CsZnAgSe2 (Cmme)

CsZnAgSe2 was built from CsMgAgS2 (Cmme; itself a constructed crystal) by replacing S by Se, then replacing Mg by Zn.

Method
We optimised the atoms and lattice with plane-wave r2SCAN in our DFT code, keeping the symmetry. We then ran the hybrid HSE06 (VASP) and LAK (VASP) on the result. For comparison we relaxed it with PBEsol (our DFT code).

Computing times, on virtual CPUs of a shared AMD EPYC server
Method | k-points | One run
r2SCAN (our DFT code) | 4×4×4 | 60 s on 1 CPU
PBEsol (our DFT code) | 4×4×4 | 36 s on 1 CPU
LAK (VASP) | 4×4×4 | not given
HSE06 (VASP) | 2×2×2 | not given
DSH (VASP) | 2×2×2 | not given
One run is the wall time to compute the 10-atom cell from scratch, at fixed geometry with those k-points, plus any analysis of its bands, orbitals and charges, which differs between methods. One run of DSH (VASP) leaves out the run for its permittivity.

Properties
Band gap (eV): r2SCAN gives 2.31, HSE06 gives 2.81, PBEsol gives 1.76, LAK gives 2.54
Formation energy (eV/atom): r2SCAN gives −0.880, PBEsol gives −0.707
Volume per atom (Å³): r2SCAN gives 29.44, PBEsol gives 28.10
Mean static permittivity: r2SCAN gives 9.9
Bulk modulus (GPa): PBEsol gives 21
Harmonic-mean electron mass (m_e): r2SCAN gives 0.280, PBEsol gives 0.246
Harmonic-mean hole mass (m_e): PBEsol gives 0.77

In r2SCAN the gap is nearly direct; the valence edge is mainly Se p; the conduction edge is mainly Cs s and Se s. The hybrid DSH in the program VASP disagrees on the band gap, giving 3.53 eV.

Stability
At 0 K, r2SCAN finds no imaginary vibration at the zone centre, though PBEsol finds a vibration that is very soft or unstable.

Structure
The crystal is orthorhombic (Cmme). Its primitive cell in extended XYZ format, in Å:
10
Lattice="0 3.09 -7.1219 0 3.09 7.1219 6.6896 0 0" pbc="T T T"
Zn 3.345 1.545 0
Zn 3.345 4.635 0
Se 4.669 3.09 -5.674
Se 2.021 3.09 5.674
Se 4.669 3.09 -1.448
Se 2.021 3.09 1.448
Ag 0 0 0
Ag 0 3.09 0
Cs 1.606 3.09 -3.561
Cs 5.083 3.09 3.561

Zn has 4 Se at 2.50 Å.